Relaxed structures from a DFT study of SiMe3(NHSiMe3) adsorbed on bare NiSi(010), in the setting Pnma, whose b is the shortest axis

They can include metastable forms and reference structures, such as a clean host or a free molecule. Learned potentials proposed many of the starting structures, and made any amorphous part.

A slab (C6H19NNi80Si82), relaxed in r2SCAN+rVV10 with the first 64 atoms held:
188
Lattice="15.057 0 0 -1.2938 15.0013 0 0 0 31" pbc="T T F"
Si 0.959 0.353 5
Si 8.488 0.353 5
Si 4.033 0.986 5
Si 11.562 0.986 5
Ni 6.283 1.199 5
Ni 13.811 1.199 5
Ni 0.978 2.612 5
Ni 8.506 2.612 5
Si 4.4 4.103 5
Si 11.929 4.103 5
Si -0.054 4.736 5
Si 7.474 4.736 5
Ni 2.195 4.949 5
Ni 9.724 4.949 5
Ni 4.419 6.363 5
Ni 11.947 6.363 5
Si 0.312 7.853 5
Si 7.841 7.853 5
Si 3.386 8.487 5
Si 10.915 8.487 5
Ni 5.636 8.699 5
Ni 13.165 8.699 5
Ni 0.331 10.113 5
Ni 7.859 10.113 5
Si 3.753 11.604 5
Si 11.282 11.604 5
Si -0.701 12.237 5
Si 6.827 12.237 5
Ni 1.548 12.45 5
Ni 9.077 12.45 5
Ni 3.772 13.863 5
Ni 11.3 13.863 5
Ni 2.463 1.138 6.674
Ni 9.991 1.138 6.674
Ni 4.686 2.551 6.674
Ni 12.215 2.551 6.674
Si 6.936 2.764 6.674
Si 14.464 2.764 6.674
Si 2.482 3.398 6.674
Si 10.01 3.398 6.674
Ni 5.904 4.888 6.674
Ni 13.432 4.888 6.674
Ni 0.599 6.302 6.674
Ni 8.127 6.302 6.674
Si 2.848 6.515 6.674
Si 10.377 6.515 6.674
Si 5.922 7.148 6.674
Si 13.451 7.148 6.674
Ni 1.816 8.639 6.674
Ni 9.344 8.639 6.674
Ni 4.04 10.052 6.674
Ni 11.568 10.052 6.674
Si 6.289 10.265 6.674
Si 13.818 10.265 6.674
Si 1.835 10.898 6.674
Si 9.363 10.898 6.674
Ni 5.257 12.389 6.674
Ni 12.785 12.389 6.674
Ni -0.048 13.802 6.674
Ni 7.48 13.802 6.674
Si 2.201 14.015 6.674
Si 9.73 14.015 6.674
Si 5.275 14.649 6.674
Si 12.804 14.649 6.674
Si 8.366 0.473 8.186
Si 11.687 0.872 8.189
Si 11.803 4.22 8.192
Si 0.078 4.622 8.193
Si 0.182 7.974 8.184
Si 3.518 8.361 8.185
Si 3.618 11.735 8.182
Si 6.969 12.12 8.177
Si 1.045 0.297 8.421
Si 3.97 1.075 8.42
Ni 13.906 1.154 8.352
Ni 6.222 1.284 8.376
Ni 1.064 2.565 8.379
Ni 8.452 2.707 8.358
Si 4.492 4.024 8.444
Si 7.397 4.815 8.434
Ni 2.304 4.895 8.379
Ni 9.66 5.03 8.369
Ni 4.505 6.3 8.359
Ni 11.891 6.457 8.357
Si 7.928 7.791 8.421
Ni 5.738 8.649 8.362
Si 10.845 8.569 8.422
Ni 13.099 8.782 8.364
Ni 7.953 10.056 8.37
Ni 0.274 10.211 8.362
Si 11.373 11.544 8.421
Si -0.765 12.327 8.422
Ni 9.182 12.405 8.352
Ni 1.486 12.54 8.38
Ni 11.388 13.811 8.368
Ni 3.709 13.97 8.383
Ni 10.008 1.131 9.62
Ni 12.204 2.564 9.619
Ni 13.444 4.886 9.617
Ni 0.586 6.323 9.605
Ni 1.832 8.631 9.603
Ni 4.033 10.067 9.589
Ni 5.281 12.378 9.582
Ni 7.481 13.816 9.609
Si 14.417 2.839 9.903
Si 10.088 3.367 9.906
Si 2.815 6.579 9.909
Si 13.531 7.12 9.907
Si 6.251 10.348 9.894
Si 1.923 10.872 9.908
Si 9.699 14.09 9.908
Si 5.366 14.613 9.893
Ni 2.518 1.147 10.207
Si 6.944 2.689 10.17
Si 2.478 3.451 10.213
Ni 8.113 6.372 10.245
Si 10.406 6.438 10.169
Si 5.813 7.143 10.177
Ni 9.419 8.637 10.25
Si 13.835 10.161 10.165
Si 9.286 10.932 10.169
Ni 12.856 12.385 10.243
Si 2.242 13.989 10.201
Si 12.712 14.675 10.168
Ni 4.666 2.578 10.296
Ni 5.951 4.867 10.261
Ni 11.55 10.129 10.253
Ni -0.056 13.884 10.258
Ni 13.5 1.532 11.517
Ni 8.836 2.343 11.489
Ni 1.899 5.298 11.51
Ni 12.298 6.093 11.511
Ni 5.325 9.026 11.481
Ni 0.686 9.834 11.494
Si 4.021 11.274 11.542
Ni 8.772 12.785 11.514
Ni 4.15 13.594 11.472
Si 8.738 0.014 11.58
Si 0.641 0.719 11.605
Ni 6.612 0.985 11.591
Si 11.196 1.197 11.585
Ni 0.772 2.926 11.571
Si 12.166 3.772 11.574
Si 7.832 4.47 11.611
Ni 10.04 4.75 11.602
Si -0.396 4.945 11.563
Ni 4.162 6.683 11.624
Si 0.572 7.501 11.584
Si 7.524 8.216 11.58
Si 11.3 8.213 11.619
Ni 13.508 8.485 11.622
Si 3.019 8.725 11.563
Ni 7.627 10.432 11.595
Si -0.309 11.949 11.552
Si 10.975 11.962 11.629
Ni 1.893 12.259 11.615
Si 6.468 12.462 11.556
Ni 11.069 14.179 11.615
Si 4.364 0.726 11.802
Si 4.165 4.394 11.787
N 3.688 0.807 13.384
H 2.967 1.513 13.486
H 1.918 12.578 13.775
Si 4.446 4.401 14.136
H 5.963 6.393 14.084
H 4.27 6.915 14.113
H 4.709 13.654 14.126
H 6.767 3.564 14.352
H 0.493 13.445 14.383
H 5.617 2.229 14.47
C 4.978 6.171 14.5
C 1.539 13.213 14.594
H 2.329 3.162 14.726
H 2.094 4.903 14.671
C 5.798 3.264 14.759
Si 2.58 14.756 14.775
C 2.792 4.118 14.975
C 4.363 14.25 14.975
H 6.328 0.105 15.071
H 1.577 12.593 15.494
H 5.032 6.323 15.584
H 5.864 3.317 15.851
H 4.471 13.633 15.872
H 2.901 4.16 16.063
H 2.229 1.013 16.15
C 3.274 0.712 16.26
H 3.867 1.613 16.427
H 3.343 0.094 17.159

The free adsorbate (C6H19NSi2), relaxed in r2SCAN+rVV10:
28
C6H19NSi2
Si 1.131 1.104 -0.117
C 2.206 -0.102 0.827
H 2.608 -0.873 0.166
H 3.049 0.416 1.292
H 1.656 -0.604 1.626
C 2.109 1.881 -1.507
H 2.497 1.124 -2.192
H 2.958 2.449 -1.121
H 1.494 2.574 -2.088
C 0.565 2.445 1.058
H -0.015 2.029 1.885
H -0.07 3.172 0.545
H 1.412 2.986 1.487
C -2.781 -1.047 -1.195
Si -1.208 -1.007 -0.186
C -0.363 -2.673 -0.299
C -1.607 -0.663 1.609
N -0.209 0.259 -0.817
H -3.327 -0.104 -1.117
H -3.445 -1.845 -0.855
H -2.571 -1.227 -2.252
H -0.111 -2.915 -1.334
H 0.565 -2.687 0.277
H -1.002 -3.473 0.085
H -2.224 -1.462 2.027
H -2.153 0.276 1.719
H -0.706 -0.597 2.224
H -0.459 0.565 -1.747

A slab (C6H19NNi80Si82), relaxed in rev-vdW-DF2 with the first 64 atoms held:
188
Lattice="15.1925 0 0 -1.3054 15.1363 0 0 0 31.279" pbc="T T F"
Si 0.968 0.356 5.045
Si 8.564 0.356 5.045
Si 4.069 0.995 5.045
Si 11.666 0.995 5.045
Ni 6.34 1.21 5.045
Ni 13.935 1.21 5.045
Ni 0.987 2.635 5.045
Ni 8.583 2.635 5.045
Si 4.44 4.14 5.045
Si 12.036 4.14 5.045
Si -0.054 4.779 5.045
Si 7.541 4.779 5.045
Ni 2.215 4.993 5.045
Ni 9.812 4.993 5.045
Ni 4.459 6.42 5.045
Ni 12.055 6.42 5.045
Si 0.315 7.924 5.045
Si 7.912 7.924 5.045
Si 3.417 8.563 5.045
Si 11.013 8.563 5.045
Ni 5.687 8.777 5.045
Ni 13.284 8.777 5.045
Ni 0.334 10.204 5.045
Ni 7.93 10.204 5.045
Si 3.787 11.708 5.045
Si 11.383 11.708 5.045
Si -0.707 12.347 5.045
Si 6.888 12.347 5.045
Ni 1.562 12.562 5.045
Ni 9.159 12.562 5.045
Ni 3.806 13.988 5.045
Ni 11.402 13.988 5.045
Ni 2.485 1.148 6.734
Ni 10.081 1.148 6.734
Ni 4.728 2.574 6.734
Ni 12.325 2.574 6.734
Si 6.998 2.789 6.734
Si 14.594 2.789 6.734
Si 2.504 3.429 6.734
Si 10.1 3.429 6.734
Ni 5.957 4.932 6.734
Ni 13.553 4.932 6.734
Ni 0.604 6.359 6.734
Ni 8.2 6.359 6.734
Si 2.874 6.574 6.734
Si 10.47 6.574 6.734
Si 5.975 7.212 6.734
Si 13.572 7.212 6.734
Ni 1.832 8.717 6.734
Ni 9.428 8.717 6.734
Ni 4.076 10.143 6.734
Ni 11.672 10.143 6.734
Si 6.346 10.357 6.734
Si 13.942 10.357 6.734
Si 1.851 10.996 6.734
Si 9.447 10.996 6.734
Ni 5.304 12.5 6.734
Ni 12.9 12.5 6.734
Ni -0.048 13.926 6.734
Ni 7.547 13.926 6.734
Si 2.221 14.141 6.734
Si 9.818 14.141 6.734
Si 5.323 14.781 6.734
Si 12.919 14.781 6.734
Si 8.453 0.469 8.272
Si 11.801 0.887 8.261
Si 11.926 4.27 8.261
Si 0.071 4.693 8.273
Si 0.211 8.034 8.275
Si 3.541 8.456 8.272
Si 3.68 11.836 8.275
Si 7.012 12.25 8.271
Ni 14.044 1.16 8.447
Ni 6.28 1.288 8.446
Ni 8.521 2.73 8.436
Ni 2.313 4.947 8.419
Ni 9.755 5.08 8.446
Ni 4.54 6.363 8.44
Ni 12.002 6.524 8.419
Ni 5.784 8.732 8.424
Ni 13.232 8.857 8.429
Ni 8.017 10.164 8.441
Ni 0.281 10.292 8.427
Ni 9.255 12.516 8.42
Ni 1.51 12.644 8.448
Ni 11.488 13.934 8.426
Si 1.074 0.316 8.477
Si 4.004 1.108 8.512
Ni 1.079 2.597 8.465
Si 4.545 4.068 8.528
Si 7.479 4.873 8.496
Si 8.009 7.886 8.486
Si 10.958 8.666 8.495
Si 11.481 11.655 8.493
Si -0.763 12.435 8.489
Ni 3.735 14.099 8.474
Ni 10.113 1.127 9.705
Ni 12.313 2.598 9.696
Ni 13.567 4.943 9.722
Ni 0.591 6.384 9.744
Ni 1.856 8.698 9.732
Ni 4.071 10.156 9.713
Ni 5.327 12.491 9.736
Ni 7.538 13.94 9.728
Si 14.538 2.888 9.979
Si 10.181 3.385 9.966
Si 2.836 6.621 9.995
Si 13.63 7.194 9.995
Si 6.31 10.419 9.988
Si 1.922 10.949 9.979
Si 9.783 14.19 9.987
Si 5.399 14.75 9.992
Si 10.52 6.526 10.244
Si 13.964 10.249 10.247
Si 6.998 2.692 10.255
Si 2.439 3.482 10.258
Ni 6.014 4.93 10.33
Ni 8.204 6.45 10.31
Si 5.893 7.239 10.251
Ni 9.51 8.728 10.33
Ni 11.657 10.221 10.335
Si 9.375 11.041 10.252
Ni 12.969 12.482 10.323
Ni -0.059 13.999 10.286
Si 2.248 14.107 10.296
Si 12.786 14.767 10.258
Ni 2.58 1.156 10.382
Ni 4.695 2.633 10.43
Si 0.624 0.792 11.541
Ni 13.606 1.546 11.588
Ni 8.927 2.366 11.563
Si 7.938 4.537 11.636
Ni 1.915 5.326 11.649
Ni 12.403 6.163 11.632
Ni 5.403 9.098 11.62
Ni 0.68 9.934 11.617
Ni 8.867 12.889 11.637
Ni 4.15 13.755 11.619
Si 8.8 0.021 11.696
Ni 6.654 0.993 11.728
Si 11.296 1.18 11.703
Ni 0.752 2.996 11.694
Si 12.266 3.814 11.682
Ni 10.146 4.806 11.665
Si -0.418 5.016 11.713
Ni 4.239 6.723 11.703
Si 0.538 7.599 11.722
Si 7.629 8.268 11.729
Ni 13.601 8.576 11.723
Si 3.083 8.758 11.7
Ni 7.718 10.503 11.692
Si 4.023 11.399 11.663
Si -0.336 12.059 11.677
Ni 1.88 12.363 11.677
Si 6.547 12.528 11.717
Ni 11.151 14.286 11.73
Si 4.134 4.492 11.79
Si 11.373 8.315 11.765
Si 11.095 12.043 11.772
Si 4.404 0.735 11.947
H -0.314 14.212 13.328
H 7.06 2.134 13.504
H 6.018 3.591 13.475
H 3.049 1.771 13.706
N 3.757 1.036 13.893
C 6.384 2.771 14.111
H 2.063 12.539 14.106
C -0.204 14.625 14.342
H 0.511 0.412 14.432
H 3.577 13.401 14.419
C 2.551 13.261 14.786
H 7.021 3.211 14.9
Si 1.566 14.845 14.884
Si 5.046 1.833 14.992
H -0.648 13.882 15.028
H 5.254 15.038 15.166
H 3.722 3.877 15.324
H 2.6 12.789 15.781
C 5.977 0.482 15.9
C 4.134 3.116 16.008
H 4.095 14.917 16.512
H 6.703 0.985 16.559
H 3.321 2.748 16.641
C 2.635 0.232 16.681
H 4.863 3.631 16.654
H 1.913 1.057 16.765
H 0.865 14.489 17.16
H 3.527 0.486 17.263

A slab (C6H19NNi80Si82), relaxed in vdW-DF2 with the first 64 atoms held:
188
Lattice="15.6532 0 0 -1.345 15.5953 0 0 0 32.2276" pbc="T T F"
Si 0.997 0.367 5.198
Si 8.824 0.367 5.198
Si 4.193 1.025 5.198
Si 12.02 1.025 5.198
Ni 6.532 1.247 5.198
Ni 14.358 1.247 5.198
Ni 1.017 2.715 5.198
Ni 8.843 2.715 5.198
Si 4.574 4.266 5.198
Si 12.401 4.266 5.198
Si -0.056 4.923 5.198
Si 7.77 4.923 5.198
Ni 2.282 5.145 5.198
Ni 10.109 5.145 5.198
Ni 4.594 6.615 5.198
Ni 12.42 6.615 5.198
Si 0.324 8.164 5.198
Si 8.151 8.164 5.198
Si 3.52 8.823 5.198
Si 11.347 8.823 5.198
Ni 5.859 9.043 5.198
Ni 13.686 9.043 5.198
Ni 0.344 10.514 5.198
Ni 8.17 10.514 5.198
Si 3.902 12.063 5.198
Si 11.729 12.063 5.198
Si -0.729 12.722 5.198
Si 7.097 12.722 5.198
Ni 1.609 12.943 5.198
Ni 9.436 12.943 5.198
Ni 3.921 14.412 5.198
Ni 11.748 14.412 5.198
Ni 2.56 1.183 6.938
Ni 10.387 1.183 6.938
Ni 4.872 2.652 6.938
Ni 12.699 2.652 6.938
Si 7.211 2.873 6.938
Si 15.037 2.873 6.938
Si 2.58 3.533 6.938
Si 10.406 3.533 6.938
Ni 6.138 5.082 6.938
Ni 13.964 5.082 6.938
Ni 0.623 6.552 6.938
Ni 8.449 6.552 6.938
Si 2.961 6.773 6.938
Si 10.788 6.773 6.938
Si 6.157 7.431 6.938
Si 13.984 7.431 6.938
Ni 1.888 8.981 6.938
Ni 9.714 8.981 6.938
Ni 4.2 10.45 6.938
Ni 12.026 10.45 6.938
Si 6.538 10.672 6.938
Si 14.365 10.672 6.938
Si 1.908 11.33 6.938
Si 9.734 11.33 6.938
Ni 5.465 12.88 6.938
Ni 13.291 12.88 6.938
Ni -0.05 14.349 6.938
Ni 7.776 14.349 6.938
Si 2.288 14.57 6.938
Si 10.115 14.57 6.938
Si 5.484 15.229 6.938
Si 13.311 15.229 6.938
Si 1.006 0.407 8.645
Si 8.836 0.408 8.646
Si 4.234 1.041 8.646
Si 12.062 1.039 8.644
Si 4.588 4.309 8.645
Si 12.411 4.307 8.644
Si -0.016 4.937 8.643
Si 7.809 4.939 8.648
Si 0.333 8.206 8.644
Si 8.163 8.207 8.643
Si 3.56 8.834 8.643
Si 11.388 8.837 8.645
Si 3.915 12.109 8.643
Si 11.739 12.105 8.646
Si -0.688 12.737 8.645
Si 7.138 12.735 8.647
Ni 6.553 1.221 8.666
Ni 14.379 1.222 8.663
Ni 0.99 2.734 8.66
Ni 8.817 2.735 8.664
Ni 2.303 5.121 8.663
Ni 10.129 5.121 8.662
Ni 4.567 6.633 8.667
Ni 12.395 6.633 8.662
Ni 5.88 9.018 8.66
Ni 13.706 9.02 8.663
Ni 0.318 10.532 8.661
Ni 8.146 10.531 8.661
Ni 1.63 12.919 8.663
Ni 9.458 12.917 8.665
Ni 3.894 14.432 8.666
Ni 11.723 14.431 8.662
Ni 2.616 1.173 10.372
Ni 10.451 1.172 10.378
Ni 4.854 2.715 10.38
Ni 12.683 2.711 10.378
Si 7.163 2.89 10.389
Si 14.99 2.887 10.388
Si 2.587 3.484 10.387
Si 10.43 3.487 10.386
Ni 6.201 5.073 10.394
Ni 14.024 5.07 10.374
Ni 0.602 6.611 10.377
Ni 8.436 6.614 10.377
Si 2.908 6.793 10.387
Si 10.745 6.787 10.388
Si 6.178 7.388 10.39
Si 14.001 7.384 10.388
Ni 1.945 8.97 10.376
Ni 9.777 8.967 10.381
Ni 4.184 10.505 10.362
Ni 12.011 10.509 10.379
Si 6.493 10.677 10.387
Si 14.318 10.687 10.389
Si 1.923 11.28 10.384
Si 9.755 11.281 10.389
Ni 5.53 12.862 10.391
Ni 13.353 12.869 10.377
Ni -0.071 14.41 10.387
Ni 7.765 14.407 10.38
Si 2.233 14.588 10.387
Si 10.072 14.586 10.389
Si 5.508 15.177 10.387
Si 13.327 15.184 10.391
Ni 6.569 1.242 11.902
Ni 14.391 1.246 11.918
Ni 1.006 2.751 11.922
Ni 8.843 2.753 11.909
Ni 2.301 5.148 11.91
Ni 10.157 5.144 11.915
Ni 12.419 6.648 11.917
Ni 4.585 6.659 11.909
Ni 5.893 9.041 11.919
Ni 13.722 9.042 11.915
Ni 0.339 10.548 11.917
Ni 8.17 10.541 11.915
Ni 1.641 12.938 11.909
Ni 9.48 12.94 11.914
Ni 3.913 14.445 11.898
Ni 11.744 14.448 11.919
Si 4.479 4.372 12.034
Si 3.821 12.144 12.045
Si 0.923 0.459 12.075
Si 8.76 0.461 12.063
Si 4.289 0.967 12.06
Si 12.115 0.962 12.072
Si 12.34 4.352 12.072
Si 0.027 4.859 12.071
Si 7.887 4.87 12.056
Si 0.254 8.254 12.066
Si 8.079 8.251 12.074
Si 3.612 8.768 12.069
Si 11.446 8.758 12.068
Si 11.664 12.153 12.068
Si 7.21 12.649 12.056
Si -0.637 12.656 12.071
H 5.17 14.285 14.383
H 6.209 3.692 14.557
H 1.966 14.63 14.726
H 8.319 1.451 15.204
C 5.193 14.026 15.447
H 5.079 12.94 15.53
C 6.068 3.869 15.628
H 4.445 1.464 15.651
H 5.04 4.215 15.778
H 6.186 14.287 15.825
C 2.122 14.368 15.777
H 6.737 4.684 15.92
H 2.018 13.282 15.862
N 5.264 1.079 16.113
C 8.188 1.691 16.264
H 1.316 14.825 16.36
Si 3.821 14.94 16.387
H 8.919 2.462 16.526
Si 6.428 2.296 16.617
H 8.438 0.796 16.842
C 4.025 14.534 18.226
H 3.955 13.455 18.396
C 6.286 2.682 18.467
H 4.999 14.859 18.603
H 5.283 3.04 18.717
H 7.002 3.454 18.766
H 3.255 15.02 18.831
H 6.481 1.796 19.077

A slab (C6H19NNi80Si82), relaxed in rev-vdW-DF2 with the first 64 atoms held:
188
Lattice="15.1925 0 0 -1.3054 15.1363 0 0 0 31.279" pbc="T T F"
Si 0.968 0.356 5.045
Si 8.564 0.356 5.045
Si 4.069 0.995 5.045
Si 11.666 0.995 5.045
Ni 6.34 1.21 5.045
Ni 13.935 1.21 5.045
Ni 0.987 2.635 5.045
Ni 8.583 2.635 5.045
Si 4.44 4.14 5.045
Si 12.036 4.14 5.045
Si -0.054 4.779 5.045
Si 7.541 4.779 5.045
Ni 2.215 4.993 5.045
Ni 9.812 4.993 5.045
Ni 4.459 6.42 5.045
Ni 12.055 6.42 5.045
Si 0.315 7.924 5.045
Si 7.912 7.924 5.045
Si 3.417 8.563 5.045
Si 11.013 8.563 5.045
Ni 5.687 8.777 5.045
Ni 13.284 8.777 5.045
Ni 0.334 10.204 5.045
Ni 7.93 10.204 5.045
Si 3.787 11.708 5.045
Si 11.383 11.708 5.045
Si -0.707 12.347 5.045
Si 6.888 12.347 5.045
Ni 1.562 12.562 5.045
Ni 9.159 12.562 5.045
Ni 3.806 13.988 5.045
Ni 11.402 13.988 5.045
Ni 2.485 1.148 6.734
Ni 10.081 1.148 6.734
Ni 4.728 2.574 6.734
Ni 12.325 2.574 6.734
Si 6.998 2.789 6.734
Si 14.594 2.789 6.734
Si 2.504 3.429 6.734
Si 10.1 3.429 6.734
Ni 5.957 4.932 6.734
Ni 13.553 4.932 6.734
Ni 0.604 6.359 6.734
Ni 8.2 6.359 6.734
Si 2.874 6.574 6.734
Si 10.47 6.574 6.734
Si 5.975 7.212 6.734
Si 13.572 7.212 6.734
Ni 1.832 8.717 6.734
Ni 9.428 8.717 6.734
Ni 4.076 10.143 6.734
Ni 11.672 10.143 6.734
Si 6.346 10.357 6.734
Si 13.942 10.357 6.734
Si 1.851 10.996 6.734
Si 9.447 10.996 6.734
Ni 5.304 12.5 6.734
Ni 12.9 12.5 6.734
Ni -0.048 13.926 6.734
Ni 7.547 13.926 6.734
Si 2.221 14.141 6.734
Si 9.818 14.141 6.734
Si 5.323 14.781 6.734
Si 12.919 14.781 6.734
Si 8.462 0.474 8.272
Si 11.786 0.9 8.275
Si 11.928 4.253 8.277
Si 0.072 4.681 8.277
Si 0.202 8.041 8.267
Si 3.544 8.456 8.267
Si 3.67 11.837 8.266
Si 7.027 12.248 8.261
Ni 14.029 1.165 8.424
Ni 6.287 1.293 8.449
Ni 1.069 2.596 8.449
Ni 8.529 2.729 8.428
Ni 2.32 4.937 8.449
Ni 9.755 5.071 8.438
Ni 4.54 6.365 8.428
Ni 11.999 6.512 8.426
Ni 5.787 8.73 8.426
Ni 13.226 8.857 8.434
Ni 8.02 10.156 8.438
Ni 0.278 10.299 8.428
Ni 9.263 12.517 8.423
Ni 1.509 12.649 8.448
Ni 11.486 13.945 8.437
Si 1.064 0.313 8.492
Si 4.018 1.098 8.492
Si 4.541 4.072 8.518
Si 7.475 4.87 8.506
Si 8.009 7.876 8.491
Si 10.955 8.656 8.493
Si 11.485 11.662 8.492
Si -0.759 12.447 8.492
Ni 3.744 14.095 8.452
Ni 10.104 1.137 9.74
Ni 12.309 2.593 9.739
Ni 13.569 4.925 9.734
Ni 0.583 6.383 9.72
Ni 1.851 8.705 9.715
Ni 4.066 10.162 9.7
Ni 5.334 12.484 9.696
Ni 7.546 13.944 9.724
Si 14.545 2.847 9.988
Si 10.161 3.395 9.99
Si 2.83 6.623 9.982
Si 13.633 7.18 9.991
Si 6.307 10.422 9.977
Si 1.922 10.961 9.984
Si 9.785 14.2 9.992
Si 5.402 14.739 9.974
Si 10.499 6.5 10.248
Si 5.882 7.217 10.248
Si 13.965 10.259 10.243
Si 9.371 11.029 10.249
Si 12.833 14.806 10.248
Ni 2.544 1.159 10.286
Si 7.004 2.719 10.25
Si 2.498 3.481 10.298
Ni 6.002 4.919 10.341
Ni 8.19 6.431 10.32
Ni 9.502 8.719 10.324
Ni 11.66 10.219 10.327
Ni 12.973 12.498 10.318
Ni -0.052 14.006 10.332
Si 2.261 14.115 10.278
Ni 4.707 2.607 10.385
Ni 13.646 1.521 11.625
Ni 8.889 2.387 11.597
Ni 1.932 5.334 11.618
Ni 12.384 6.168 11.621
Ni 5.389 9.089 11.591
Ni 0.676 9.937 11.606
Ni 8.871 12.879 11.623
Ni 4.173 13.726 11.58
Si 8.787 0.037 11.703
Si 0.673 0.703 11.719
Ni 6.651 1.003 11.678
Si 11.326 1.171 11.712
Ni 0.789 2.932 11.665
Si 12.238 3.829 11.7
Si 7.876 4.537 11.729
Ni 10.103 4.806 11.692
Si -0.379 4.958 11.689
Ni 4.215 6.729 11.686
Si 0.54 7.587 11.71
Si 7.618 8.267 11.708
Si 11.376 8.31 11.733
Ni 13.604 8.576 11.708
Si 3.064 8.774 11.691
Ni 7.707 10.503 11.686
Si 4.019 11.389 11.668
Si 11.099 12.045 11.741
Si -0.338 12.077 11.679
Ni 1.885 12.377 11.689
Si 6.548 12.543 11.682
Ni 11.187 14.279 11.703
Si 4.392 0.742 11.902
Si 4.222 4.437 11.889
N 3.696 0.809 13.489
H 2.947 1.502 13.58
H 1.84 12.723 13.906
H 6.022 6.442 14.246
H 4.705 13.769 14.21
Si 4.508 4.427 14.254
H 4.313 6.947 14.345
H 5.704 2.238 14.51
H 6.846 3.602 14.467
H 0.448 13.615 14.58
C 5.043 6.191 14.681
C 1.507 13.363 14.75
H 2.37 3.175 14.801
C 5.868 3.268 14.849
H 2.144 4.932 14.796
Si 2.582 14.894 14.898
C 2.84 4.128 15.082
C 4.371 14.367 15.074
H 6.361 0.087 15.171
H 1.571 12.738 15.656
H 5.129 6.283 15.778
H 5.917 3.275 15.951
H 4.482 13.738 15.973
H 2.948 4.14 16.18
H 2.279 1.064 16.3
C 3.324 0.732 16.399
H 3.949 1.62 16.573
H 3.383 0.097 17.297
